Relaxed structures from a DFT study of these cases:
- MoO2Cl2 adsorbed on a full inhibitor layer of butanethiol (bound by BuSH + OH* → C4H9S* + H2O; 5.2 per nm²) on amorphous InGaZnO4 with 6.9 OH per nm²
- the reaction [C4H9S]* + MoO2Cl2 → Cl* + [C4H9S]MoO2Cl at a full inhibitor layer of butanethiol (bound by BuSH + OH* → C4H9S* + H2O; 5.2 per nm²) on amorphous InGaZnO4 with 6.9 OH per nm²
- the reaction MoO2Cl2 → MoO2Cl* + Cl* at a full inhibitor layer of butanethiol (bound by BuSH + OH* → C4H9S* + H2O; 5.2 per nm²) on amorphous InGaZnO4 with 6.9 OH per nm²
- MoO2Cl2 adsorbed on a full inhibitor layer of butanethiol (bound by BuSH + OH* → C4H9S* + H2O; 5.2 per nm²), less one molecule per cell, on amorphous InGaZnO4 with 6.9 OH per nm²
- the reaction MoO2Cl2 → MoO2Cl* + Cl* at a full inhibitor layer of butanethiol (bound by BuSH + OH* → C4H9S* + H2O; 5.2 per nm²), less one molecule per cell, on amorphous InGaZnO4 with 6.9 OH per nm²
- the reaction [C4H9S]* + MoO2Cl2 → Cl* + [C4H9S]MoO2Cl at a full inhibitor layer of butanethiol (bound by BuSH + OH* → C4H9S* + H2O; 5.2 per nm²), less one molecule per cell, on amorphous InGaZnO4 with 6.9 OH per nm²

They can include metastable forms and reference structures, such as a clean host or a free molecule. Learned potentials proposed many of the starting structures, and made any amorphous part.

A slab (C24Cl2Ga12H62In12MoO51S6Zn12), relaxed in r2SCAN+rVV10 with the first 49 atoms held:
182
Lattice="10.829 0 0 0.3179 10.7511 0 0 0 32.5" pbc="T T F"
H 6.159 1.301 6.038
H 9.985 6.903 6
O 6.706 1.677 6.732
H 1.831 8.44 6.737
O 10.09 6.826 6.95
O 8.868 9.608 7.05
H 6.772 5.285 7.134
O 2.513 8.651 7.381
H 3.297 10.146 7.561
Zn 3.717 7.121 7.902
Zn 6.086 3.032 8.03
O 6.423 4.947 7.963
O 2.601 5.678 8.016
In 7.698 0.346 8.124
Zn 0.766 6.134 8.088
Ga 9.493 8.29 8.071
O 3.888 10.652 8.162
O 5.386 7.717 8.442
O 4.489 2.702 9.114
O 0.259 7.92 9.051
O 1.716 3.176 9.243
Zn 1.709 9.127 9.236
Ga 4.83 9.322 9.173
O 7.258 2.042 9.269
In 2.622 1.39 9.402
H 9.552 5.044 9.396
O 10.501 5.272 9.447
O 6.345 10.305 9.376
O 8.415 7.617 9.45
In 3.377 4.463 9.578
In 6.727 6.307 9.645
O 9.246 10.389 9.787
O 0.994 0.127 9.881
O 3.435 8.629 10.243
In 5.629 1.426 10.6
O 8.09 4.944 10.619
O 4.987 5.459 10.582
Ga 10.218 0.599 10.681
O 9.913 2.411 10.734
Zn 8.079 2.971 10.749
In 10.23 7.105 10.838
In 7.68 9.351 10.783
In 0.573 3.853 10.89
O 3.678 0.929 11.12
O 2.184 5.177 11.183
Zn 4.381 7.154 11.381
O 6.287 7.765 11.385
O 6.467 2.804 11.964
Zn 2.419 8.977 11.968
O 0.589 8.496 11.785
O 6.56 0.096 11.969
O 10.342 5.407 12.121
Zn 5.688 4.572 12.332
O 1.547 2.407 12.425
O 8.783 8.278 12.373
O 10.017 0.289 12.519
Ga 8.652 4.888 12.502
Ga 2.97 1.244 12.79
O 3.4 7.488 12.986
Ga 10.277 9.275 13.049
Ga 7.139 7.564 13.101
In 2.469 5.557 13.194
O 7.155 5.721 13.202
O 2.761 10.293 13.332
O 8.848 3.211 13.42
In 6.587 1.366 13.578
In 10.682 2.092 13.607
O 4.232 4.597 13.652
O 4.408 1.697 13.875
O 6.075 8.667 14.126
Zn 4.15 8.891 14.204
O 0.881 6.195 14.298
H 0.768 7.181 14.363
O 11.001 8.776 14.63
O 7.766 0.095 14.765
O 6.468 3.047 14.949
Ga 4.595 3.276 14.902
O 0.644 3.593 14.979
Zn 1.6 10.032 15.089
Ga 8.237 3.488 15.221
O 0.186 0.859 15.262
O 8.965 5.204 15.386
O 8.283 7.874 15.352
Ga 7.166 9.389 15.46
Ga 10.862 5.163 15.695
Zn 9.072 0.553 16.157
S 3.559 9.838 16.194
Zn 10.032 8.304 16.305
O 9.1 2.45 16.413
Ga 7.893 6.372 16.368
H 6.384 1.322 16.687
In 0.603 2.37 16.749
S 3.331 2.806 16.688
Cl 1.018 6.867 16.988
H 3.281 7.585 16.982
S 6.072 5.483 17.195
C 3.694 8.487 17.42
H 9.768 3.934 17.515
O 10.62 4.411 17.503
H 4.77 8.377 17.511
S 6.816 9.821 17.585
C 6.137 0.876 17.65
S 10.443 10.002 17.693
H 5.062 0.979 17.792
H 3.742 4.923 17.805
O 9.017 6.861 17.78
C 3.288 3.982 18.108
H 2.231 4.17 18.302
H 7.987 1.447 18.591
H 6.399 7.409 18.64
H 2.088 9.265 18.641
H 6.739 2.637 18.674
H 4.775 6.747 18.721
C 6.912 1.558 18.764
C 5.831 6.484 18.754
C 3.077 8.815 18.772
S 1.189 1.521 18.954
H 4.07 10.681 19.148
H 5.034 3.451 19.239
H 8.834 9.057 19.225
H 3.739 2.269 19.295
C 3.951 3.339 19.318
Mo 9.651 5.957 19.275
H 2.903 7.864 19.293
C 9.623 9.8 19.325
O 8.84 4.478 19.431
H 8.843 0.008 19.544
C 3.969 9.703 19.63
H 4.973 9.269 19.654
H 9.892 2.23 19.886
H 0.282 3.486 19.984
C 0.111 2.422 20.118
C 6.132 5.854 20.099
H 6.687 0.006 20.246
C 6.531 1.088 20.161
H 7.146 5.481 20.16
Cl 0.947 5.925 20.191
H 11.059 8.461 20.225
H 5.459 1.246 20.307
H 5.486 5 20.272
C 10.615 9.441 20.412
H 0.612 10.155 20.395
O 8.961 6.882 20.508
C 3.422 3.876 20.642
H 2.344 3.718 20.658
H 3.559 4.961 20.709
H 6.501 7.782 20.979
H 7.238 2.894 21.133
C 3.465 9.886 21.053
H 2.557 10.49 21.077
H 8.374 1.56 21.194
C 7.313 1.81 21.247
C 5.902 6.89 21.198
H 4.853 7.21 21.19
H 3.234 8.923 21.518
C 0.432 2.034 21.556
H 1.517 2.001 21.698
H 4.214 10.383 21.674
H 0.069 1.024 21.764
H 3.871 2.115 21.816
C 4.047 3.194 21.849
H 9.056 8.813 21.758
C 9.945 9.446 21.785
H 5.127 3.348 21.888
H 9.598 10.458 22.019
H 6.962 1.541 22.246
H 9.586 3.128 22.367
H 0.274 4.001 22.408
C 10.658 3.012 22.561
H 7.327 6.063 22.595
C 6.274 6.356 22.574
H 0.388 7.934 22.666
H 3.62 3.574 22.779
H 5.674 5.481 22.834
C 10.89 8.956 22.875
H 0.955 9.583 22.936
H 6.118 7.11 23.347
H 10.408 8.962 23.854
C 10.88 2.553 23.996
H 10.41 1.582 24.172
H 1.118 2.444 24.209
H 10.466 3.262 24.715

A slab (C24Ga12H62In12O49S6Zn12), relaxed in r2SCAN+rVV10 with the first 49 atoms held:
177
Lattice="10.829 0 0 0.3179 10.7511 0 0 0 32.5" pbc="T T F"
H 6.159 1.301 6.038
H 9.985 6.903 6
O 6.706 1.677 6.732
H 1.831 8.44 6.737
O 10.09 6.826 6.95
O 8.868 9.608 7.05
H 6.772 5.285 7.134
O 2.513 8.651 7.381
H 3.297 10.146 7.561
Zn 3.717 7.121 7.902
Zn 6.086 3.032 8.03
O 6.423 4.947 7.963
O 2.601 5.678 8.016
In 7.698 0.346 8.124
Zn 0.766 6.134 8.088
Ga 9.493 8.29 8.071
O 3.888 10.652 8.162
O 5.386 7.717 8.442
O 4.489 2.702 9.114
O 0.259 7.92 9.051
O 1.716 3.176 9.243
Zn 1.709 9.127 9.236
Ga 4.83 9.322 9.173
O 7.258 2.042 9.269
In 2.622 1.39 9.402
H 9.552 5.044 9.396
O 10.501 5.272 9.447
O 6.345 10.305 9.376
O 8.415 7.617 9.45
In 3.377 4.463 9.578
In 6.727 6.307 9.645
O 9.246 10.389 9.787
O 0.994 0.127 9.881
O 3.435 8.629 10.243
In 5.629 1.426 10.6
O 8.09 4.944 10.619
O 4.987 5.459 10.582
Ga 10.218 0.599 10.681
O 9.913 2.411 10.734
Zn 8.079 2.971 10.749
In 10.23 7.105 10.838
In 7.68 9.351 10.783
In 0.573 3.853 10.89
O 3.678 0.929 11.12
O 2.184 5.177 11.183
Zn 4.381 7.154 11.381
O 6.287 7.765 11.385
O 6.467 2.804 11.964
Zn 2.419 8.977 11.968
O 0.609 8.469 11.804
O 6.635 0.13 11.961
O 10.365 5.422 12.189
Zn 5.649 4.572 12.32
O 8.812 8.278 12.291
O 1.557 2.358 12.362
O 10.027 0.292 12.526
Ga 8.646 4.904 12.586
Ga 2.978 1.229 12.779
O 3.357 7.436 12.96
Ga 10.266 9.271 13.007
O 7.068 5.736 13.14
Ga 7.136 7.604 13.127
In 2.369 5.496 13.225
O 8.758 3.08 13.346
O 2.767 10.287 13.349
In 10.676 2.154 13.536
In 6.652 1.388 13.561
O 4.177 4.552 13.675
O 4.412 1.626 13.888
O 5.972 8.84 13.98
Zn 4.082 8.819 14.192
H 0.906 7.428 14.446
O 1.204 6.492 14.627
O 11.017 8.899 14.618
O 0.713 3.817 14.677
O 9.001 5.165 14.849
O 7.708 0.18 14.937
Ga 4.571 3.205 14.864
O 8.156 7.918 14.873
O 6.441 3.016 14.986
Zn 1.633 10.17 15.033
Ga 8.197 3.508 15.167
O 0.283 1.024 15.268
Ga 7.092 9.384 15.364
Ga 10.817 5.375 15.5
Ga 8.227 6.454 15.966
Zn 9.141 0.742 16.145
Zn 10.211 8.486 16.31
S 3.371 9.409 16.295
O 9.225 2.646 16.359
H 2.385 7.201 16.486
In 0.694 2.669 16.609
O 9.897 6.7 16.706
H 6.009 0.867 16.795
S 3.436 2.74 16.78
H 4.076 7.271 17.019
O 0.765 4.788 17.103
C 3.1 7.764 17.083
S 6.616 5.608 17.186
H 3.8 5.023 17.502
S 6.605 9.309 17.507
C 5.842 0.336 17.733
S 10.532 10.17 17.695
H 4.767 0.352 17.923
H 0.265 5.103 17.864
C 3.516 4.105 18.014
H 2.488 4.219 18.351
C 2.655 7.862 18.531
H 7.677 1.017 18.641
H 1.754 8.478 18.595
H 7.972 6.906 18.722
H 8.929 4.53 18.775
C 7.357 6.01 18.831
H 2.357 6.85 18.84
C 6.603 1.009 18.855
H 6.302 2.059 18.858
H 5.47 3.909 18.895
S 0.34 2.305 19.036
H 8.671 9.459 19.033
C 4.424 3.831 19.198
H 4.658 7.852 19.3
H 3.938 9.435 19.254
C 9.652 9.872 19.266
H 1.634 0.29 19.394
H 2.661 1.713 19.357
C 8.159 4.889 19.467
H 6.51 6.284 19.466
C 3.72 8.386 19.486
H 4.278 2.812 19.57
H 9.217 0.117 19.695
C 1.712 1.328 19.731
H 7.515 4.025 19.663
H 10.606 8.005 19.779
H 4.27 5.841 19.914
C 6.32 0.406 20.223
C 10.433 8.993 20.221
C 4.119 4.832 20.308
H 6.987 10.119 20.254
H 5.235 0.358 20.362
H 0.589 9.434 20.399
H 9.612 6.065 20.514
H 3.054 4.761 20.562
C 8.792 5.385 20.768
C 3.317 8.245 20.949
H 9.993 3.622 21.14
H 8.029 1.295 21.227
H 3.025 7.218 21.18
H 2.465 8.882 21.191
C 1.668 1.417 21.253
H 6.026 4.698 21.341
H 8.06 5.993 21.314
C 6.947 1.206 21.354
H 6.543 2.222 21.376
H 8.739 8.348 21.38
H 3.281 0.012 21.495
H 1.45 2.449 21.549
H 0.833 0.812 21.629
H 3.76 1.686 21.635
C 4.958 4.644 21.563
H 4.136 8.519 21.618
C 9.697 8.851 21.551
C 9.297 4.271 21.674
C 2.972 0.975 21.907
H 9.454 9.849 21.933
H 4.767 3.673 22.025
H 8.468 3.654 22.027
H 10.802 7.104 22.218
H 6.758 0.75 22.329
H 4.734 5.413 22.305
H 9.806 4.678 22.551
C 10.512 8.09 22.588
H 0.6 8.631 22.833
C 2.87 0.876 23.421
H 9.95 7.948 23.513
H 2.127 0.128 23.712
H 3.823 0.592 23.871
H 2.564 1.83 23.858

A slab (C24Cl2Ga12H62In12MoO51S6Zn12), relaxed in r2SCAN+rVV10 with the first 49 atoms held:
182
Lattice="10.829 0 0 0.3179 10.7511 0 0 0 32.5" pbc="T T F"
H 6.159 1.301 6.038
H 9.985 6.903 6
O 6.706 1.677 6.732
H 1.831 8.44 6.737
O 10.09 6.826 6.95
O 8.868 9.608 7.05
H 6.772 5.285 7.134
O 2.513 8.651 7.381
H 3.297 10.146 7.561
Zn 3.717 7.121 7.902
Zn 6.086 3.032 8.03
O 6.423 4.947 7.963
O 2.601 5.678 8.016
In 7.698 0.346 8.124
Zn 0.766 6.134 8.088
Ga 9.493 8.29 8.071
O 3.888 10.652 8.162
O 5.386 7.717 8.442
O 4.489 2.702 9.114
O 0.259 7.92 9.051
O 1.716 3.176 9.243
Zn 1.709 9.127 9.236
Ga 4.83 9.322 9.173
O 7.258 2.042 9.269
In 2.622 1.39 9.402
H 9.552 5.044 9.396
O 10.501 5.272 9.447
O 6.345 10.305 9.376
O 8.415 7.617 9.45
In 3.377 4.463 9.578
In 6.727 6.307 9.645
O 9.246 10.389 9.787
O 0.994 0.127 9.881
O 3.435 8.629 10.243
In 5.629 1.426 10.6
O 8.09 4.944 10.619
O 4.987 5.459 10.582
Ga 10.218 0.599 10.681
O 9.913 2.411 10.734
Zn 8.079 2.971 10.749
In 10.23 7.105 10.838
In 7.68 9.351 10.783
In 0.573 3.853 10.89
O 3.678 0.929 11.12
O 2.184 5.177 11.183
Zn 4.381 7.154 11.381
O 6.287 7.765 11.385
O 6.467 2.804 11.964
Zn 2.419 8.977 11.968
O 0.576 8.55 11.749
O 6.608 0.101 11.979
O 10.389 5.53 12.202
O 1.52 2.335 12.284
Zn 5.668 4.584 12.312
Ga 8.657 4.998 12.447
O 8.775 8.298 12.394
O 9.946 0.334 12.53
Ga 2.933 1.219 12.81
O 3.331 7.386 12.937
Ga 10.267 9.312 12.99
Ga 7.124 7.601 13.139
O 8.864 3.291 13.183
O 7.139 5.757 13.183
In 2.284 5.444 13.27
O 2.93 10.204 13.313
In 10.67 2.122 13.53
In 6.557 1.312 13.6
O 4.219 4.621 13.673
O 4.413 1.684 13.871
O 6.04 8.727 14.116
Zn 4.117 8.706 14.164
O 0.905 4.107 14.498
H 0.951 7.571 14.52
O 11.034 9.048 14.596
O 1.24 6.638 14.684
Ga 4.68 3.272 14.805
O 1.251 1.208 14.888
O 6.554 3.03 14.969
Ga 8.331 3.496 14.986
Zn 1.779 10.09 15.027
O 7.471 0.222 15.156
O 8.993 5.154 15.291
O 8.221 7.955 15.358
O 9.669 2.313 15.526
Ga 10.881 5.507 15.58
Ga 7 9.354 15.593
In 1.1 2.736 16.193
Zn 10.025 8.566 16.154
H 2.823 6.875 16.264
S 3.434 9.219 16.299
Zn 8.743 0.897 16.501
Ga 8.367 6.452 16.497
S 3.619 2.751 16.755
O 10.16 6.79 16.852
C 3.28 7.524 17.008
O 0.719 4.555 17.11
H 4.323 7.229 17.164
H 4.293 4.895 17.648
S 10.507 10.22 17.556
H 5.974 0.958 17.702
S 6.482 9.284 17.745
S 6.781 5.672 17.802
H 0.152 4.732 17.879
C 3.716 4.057 18.038
H 1.45 7.633 18.14
H 4.489 0.169 18.234
H 2.691 4.384 18.205
C 5.578 0.168 18.34
Cl 8.271 2.41 18.255
C 2.519 7.485 18.318
H 2.616 6.464 18.707
H 8.621 9.747 18.936
S 0.655 1.905 19.095
H 4.108 8.664 19.145
C 9.68 9.886 19.15
H 5.418 3.407 19.176
H 2.541 9.428 19.244
C 4.33 3.474 19.295
H 7.413 7.455 19.328
H 10.032 7.765 19.346
H 3.976 2.448 19.417
O 9.875 4.784 19.377
C 6.753 6.595 19.403
C 3.054 8.466 19.36
H 5.735 6.992 19.473
H 9.483 0.05 19.734
C 6.007 0.384 19.787
H 7.095 0.36 19.856
H 2.619 0.85 19.922
C 10.231 8.692 19.899
H 0.488 8.769 19.983
H 5.733 1.404 20.07
Mo 10.031 3.329 20.238
C 1.818 1.399 20.422
H 4.392 5.28 20.449
C 3.967 4.276 20.535
H 6.671 4.753 20.532
H 5.974 9.137 20.521
H 2.879 4.417 20.577
C 7.095 5.756 20.622
H 8.176 5.629 20.664
H 4.631 10.229 20.741
H 2.216 2.321 20.841
C 2.918 7.948 20.785
C 5.723 10.168 20.794
H 3.596 7.109 20.952
H 1.91 7.58 20.983
H 1.262 10.309 21.116
H 8.514 8.555 21.169
C 9.599 8.636 21.287
C 1.156 0.559 21.502
O 0.3 3.677 21.474
H 3.156 8.71 21.53
Cl 8.331 2.512 21.562
H 10.018 6.535 21.643
H 0.193 0.997 21.785
H 5.531 3.448 21.789
C 4.453 3.613 21.816
H 9.771 9.592 21.798
C 6.624 6.412 21.92
H 5.53 6.479 21.925
H 3.987 2.634 21.954
H 6.981 7.447 21.953
C 10.116 7.497 22.152
C 6.186 10.448 22.217
H 7.271 10.36 22.3
H 0.344 7.631 22.39
H 3.029 0.113 22.482
H 5.602 0.712 22.525
H 4.223 4.217 22.695
C 2.029 0.471 22.751
H 5.737 9.751 22.929
H 9.573 7.44 23.096
H 2.161 1.479 23.157
H 6.691 4.668 23.217
H 8.188 5.583 23.174
C 7.101 5.676 23.167
H 1.635 9.291 23.432
C 1.735 10.312 23.806
H 6.803 6.205 24.074
H 0.739 10.66 24.09
H 2.348 10.28 24.707

A slab (C20ClGa12H53In12O49S5Zn12), relaxed in r2SCAN+rVV10 with the first 49 atoms held:
164
Lattice="10.829 0 0 0.3179 10.7511 0 0 0 32.5" pbc="T T F"
H 6.159 1.301 6.038
H 9.985 6.903 6
O 6.706 1.677 6.732
H 1.831 8.44 6.737
O 10.09 6.826 6.95
O 8.868 9.608 7.05
H 6.772 5.285 7.134
O 2.513 8.651 7.381
H 3.297 10.146 7.561
Zn 3.717 7.121 7.902
Zn 6.086 3.032 8.03
O 6.423 4.947 7.963
O 2.601 5.678 8.016
In 7.698 0.346 8.124
Zn 0.766 6.134 8.088
Ga 9.493 8.29 8.071
O 3.888 10.652 8.162
O 5.386 7.717 8.442
O 4.489 2.702 9.114
O 0.259 7.92 9.051
O 1.716 3.176 9.243
Zn 1.709 9.127 9.236
Ga 4.83 9.322 9.173
O 7.258 2.042 9.269
In 2.622 1.39 9.402
H 9.552 5.044 9.396
O 10.501 5.272 9.447
O 6.345 10.305 9.376
O 8.415 7.617 9.45
In 3.377 4.463 9.578
In 6.727 6.307 9.645
O 9.246 10.389 9.787
O 0.994 0.127 9.881
O 3.435 8.629 10.243
In 5.629 1.426 10.6
O 8.09 4.944 10.619
O 4.987 5.459 10.582
Ga 10.218 0.599 10.681
O 9.913 2.411 10.734
Zn 8.079 2.971 10.749
In 10.23 7.105 10.838
In 7.68 9.351 10.783
In 0.573 3.853 10.89
O 3.678 0.929 11.12
O 2.184 5.177 11.183
Zn 4.381 7.154 11.381
O 6.287 7.765 11.385
O 6.467 2.804 11.964
Zn 2.419 8.977 11.968
O 0.586 8.504 11.812
O 6.594 0.088 11.984
O 1.507 2.334 12.223
O 10.392 5.522 12.198
Zn 5.681 4.584 12.321
O 8.78 8.288 12.402
O 9.932 0.277 12.512
Ga 8.666 4.982 12.462
Ga 2.918 1.224 12.842
O 3.365 7.391 12.952
Ga 7.124 7.589 13.103
Ga 10.272 9.269 13.053
O 8.857 3.291 13.211
O 7.157 5.757 13.196
In 2.316 5.489 13.273
O 3.037 10.161 13.283
In 10.639 2.07 13.417
In 6.578 1.334 13.584
O 4.242 4.636 13.684
O 4.428 1.689 13.87
O 6.107 8.63 14.216
Zn 4.181 8.699 14.176
O 1.033 4.195 14.528
H 1 7.602 14.613
O 1.439 1.221 14.66
O 11.075 9.122 14.667
Ga 4.711 3.273 14.796
O 1.306 6.676 14.753
O 6.583 3.065 14.905
Zn 1.877 10.103 14.982
O 7.506 0.213 15.101
Ga 8.39 3.474 15.081
O 9.09 5.154 15.294
O 9.817 2.253 15.387
O 8.419 8.067 15.442
Ga 7.089 9.348 15.643
Ga 10.971 5.494 15.654
In 1.191 2.697 16.009
Zn 10.194 8.642 16.328
S 3.53 9.313 16.317
Zn 8.772 0.908 16.401
Ga 8.488 6.501 16.448
H 2.774 7.024 16.412
S 3.634 2.812 16.778
O 10.289 6.801 16.895
C 3.305 7.666 17.112
O 0.491 4.253 17.209
H 4.332 7.309 17.24
H 4.219 5.068 17.427
H 6.03 1.049 17.577
S 10.693 10.503 17.557
Cl 8.113 2.729 17.681
H 10.481 4.07 17.658
S 6.682 9.406 17.837
C 3.702 4.249 17.924
S 6.901 6.011 17.883
H 2.671 4.545 18.119
H 4.602 0.228 18.21
C 5.689 0.299 18.289
H 1.573 8.052 18.339
C 2.608 7.716 18.459
H 2.543 6.68 18.815
H 5.464 3.584 18.924
H 9.688 5.694 18.971
H 8.946 10.009 19.112
C 4.43 3.832 19.185
C 9.913 10.505 19.217
H 8.059 7.547 19.349
H 4.422 8.434 19.346
H 3.138 9.618 19.3
H 9.412 0.807 19.443
C 7.765 6.498 19.433
C 3.343 8.559 19.494
H 3.969 2.922 19.587
C 6.111 0.68 19.703
H 7.199 0.743 19.761
H 8.644 4.575 19.849
C 8.955 5.622 19.783
H 4.778 5.857 19.807
H 5.752 1.695 19.891
H 10.931 8.808 20.041
C 4.414 4.921 20.246
H 6.993 6.444 20.206
C 10.75 9.857 20.297
H 0.903 10.338 20.36
H 0.796 5.474 20.474
H 3.38 5.108 20.556
H 6.27 9.498 20.651
H 4.812 10.463 20.72
C 5.901 10.52 20.802
C 2.979 8.207 20.931
H 9.833 7.134 21.027
C 9.634 6.059 21.077
H 1.9 8.196 21.08
H 6.288 4.334 21.161
H 3.35 7.215 21.195
C 10.94 5.311 21.311
H 10.767 4.235 21.392
C 5.257 4.546 21.457
H 3.404 8.918 21.643
H 9.063 9.444 21.562
C 10.028 9.958 21.639
H 9.476 0.26 21.832
H 4.865 3.649 21.943
H 8.955 5.913 21.926
C 5.964 0.259 22.192
H 5.276 5.347 22.2
H 0.613 5.639 22.224
H 7.049 0.325 22.304
H 5.558 1.256 22.379
H 11.02 8.328 22.679
C 10.82 9.393 22.81
H 0.954 9.898 22.913
H 5.906 10.345 22.972
H 10.274 9.515 23.747

A slab (C20Cl2Ga12H54In12MoO52S5Zn12), relaxed in r2SCAN+rVV10 with the first 49 atoms held:
170
Lattice="10.829 0 0 0.3179 10.7511 0 0 0 30" pbc="T T F"
H 6.159 1.301 6.038
H 9.985 6.903 6
O 6.706 1.677 6.732
H 1.831 8.44 6.737
O 10.09 6.826 6.95
O 8.868 9.608 7.05
H 6.772 5.285 7.134
O 2.513 8.651 7.381
H 3.297 10.146 7.561
Zn 3.717 7.121 7.902
Zn 6.086 3.032 8.03
O 6.423 4.947 7.963
O 2.601 5.678 8.016
In 7.698 0.346 8.124
Zn 0.766 6.134 8.088
Ga 9.493 8.29 8.071
O 3.888 10.652 8.162
O 5.386 7.717 8.442
O 4.489 2.702 9.114
O 0.259 7.92 9.051
O 1.716 3.176 9.243
Zn 1.709 9.127 9.236
Ga 4.83 9.322 9.173
O 7.258 2.042 9.269
In 2.622 1.39 9.402
H 9.552 5.044 9.396
O 10.501 5.272 9.447
O 6.345 10.305 9.376
O 8.415 7.617 9.45
In 3.377 4.463 9.578
In 6.727 6.307 9.645
O 9.246 10.389 9.787
O 0.994 0.127 9.881
O 3.435 8.629 10.243
In 5.629 1.426 10.6
O 8.09 4.944 10.619
O 4.987 5.459 10.582
Ga 10.218 0.599 10.681
O 9.913 2.411 10.734
Zn 8.079 2.971 10.749
In 10.23 7.105 10.838
In 7.68 9.351 10.783
In 0.573 3.853 10.89
O 3.678 0.929 11.12
O 2.184 5.177 11.183
Zn 4.381 7.154 11.381
O 6.287 7.765 11.385
O 6.467 2.804 11.964
Zn 2.419 8.977 11.968
O 0.599 8.468 11.836
O 6.657 0.149 11.937
O 10.361 5.428 12.189
Zn 5.654 4.578 12.321
O 8.813 8.29 12.329
O 1.553 2.391 12.403
O 10.048 0.307 12.541
Ga 8.636 4.91 12.531
Ga 2.958 1.226 12.766
O 3.344 7.426 12.935
Ga 10.271 9.286 13.049
O 7.09 5.732 13.142
In 2.358 5.511 13.214
Ga 7.167 7.602 13.169
O 2.755 10.293 13.346
O 8.775 3.146 13.354
In 6.621 1.379 13.559
In 10.677 2.158 13.585
O 4.162 4.556 13.651
O 4.42 1.62 13.834
O 6.014 8.896 13.929
Zn 4.134 8.803 14.099
H 0.872 7.423 14.468
O 1.136 6.471 14.58
O 11.003 8.95 14.685
Ga 4.533 3.187 14.822
O 0.644 3.811 14.753
O 7.703 0.157 14.863
O 6.406 3.035 15.006
O 8.078 7.889 14.984
O 8.943 5.194 15.074
Zn 1.698 10.14 15.08
Ga 8.172 3.528 15.153
O 0.313 0.991 15.333
Ga 7.055 9.405 15.39
Ga 10.807 5.397 15.577
Zn 9.162 0.714 16.023
H 2.625 6.901 16.098
Ga 8.286 6.525 16.202
S 3.453 9.177 16.194
O 9.192 2.594 16.308
Zn 10.28 8.618 16.436
In 0.603 2.667 16.659
S 3.32 2.676 16.666
O 10.047 6.812 16.738
H 4.272 7.04 16.768
C 3.253 7.441 16.799
H 6.091 1.09 17.056
O 0.761 4.751 17.191
O 9.759 10.158 17.445
H 4.575 0.334 17.577
H 3.712 4.858 17.642
S 6.653 9.477 17.568
C 5.641 0.418 17.791
S 6.889 5.899 17.778
H 8.85 9.959 17.777
H 0.345 5.186 17.945
H 5.014 3.707 17.967
C 3.929 3.837 17.952
C 2.704 7.392 18.21
H 1.778 7.963 18.267
H 2.43 6.352 18.428
Cl 1.916 10.701 18.453
H 9.118 3.926 18.557
H 8.172 7.664 18.847
H 4.057 8.879 18.937
S 10.752 2.285 19.112
H 4.596 7.234 19.127
C 5.887 0.925 19.201
H 5.527 1.959 19.243
C 7.838 6.68 19.169
C 3.719 7.881 19.226
H 8.38 2.501 19.266
C 3.313 3.531 19.303
H 2.264 3.841 19.301
H 6.959 0.956 19.392
C 9.2 3.21 19.378
H 8.724 6.075 19.354
H 3.31 2.45 19.485
Cl 10.681 8.344 19.788
Mo 10.802 10.667 19.904
O 8.837 0.287 20.124
H 4.126 0.13 20.157
H 4.143 5.308 20.189
H 6.149 7.484 20.203
H 5.84 9.822 20.229
C 5.213 0.12 20.304
C 4.051 4.244 20.43
C 6.99 6.822 20.418
H 5.076 3.858 20.492
C 9.162 3.9 20.734
H 6.559 5.855 20.702
C 3.233 7.905 20.666
H 8.206 4.434 20.785
H 9.947 4.666 20.781
H 2.507 8.702 20.829
H 2.752 6.964 20.948
H 8.184 8.38 21.293
O 0.364 0.121 21.411
H 4.064 8.072 21.355
C 7.785 7.402 21.584
C 5.569 0.649 21.687
H 2.336 4.496 21.728
H 5.331 1.713 21.774
C 3.343 4.073 21.766
H 8.654 6.768 21.792
H 6.637 0.531 21.88
H 8.54 2.179 21.861
C 9.272 2.989 21.948
H 10.255 2.51 21.965
H 3.244 3.016 22.026
H 5.021 0.124 22.471
H 3.884 4.572 22.572
H 6.094 8.224 22.661
C 6.932 7.545 22.836
H 6.518 6.581 23.144
C 9.05 3.759 23.242
H 8.052 4.205 23.267
H 9.775 4.571 23.346
H 7.513 7.942 23.67
H 9.148 3.111 24.114
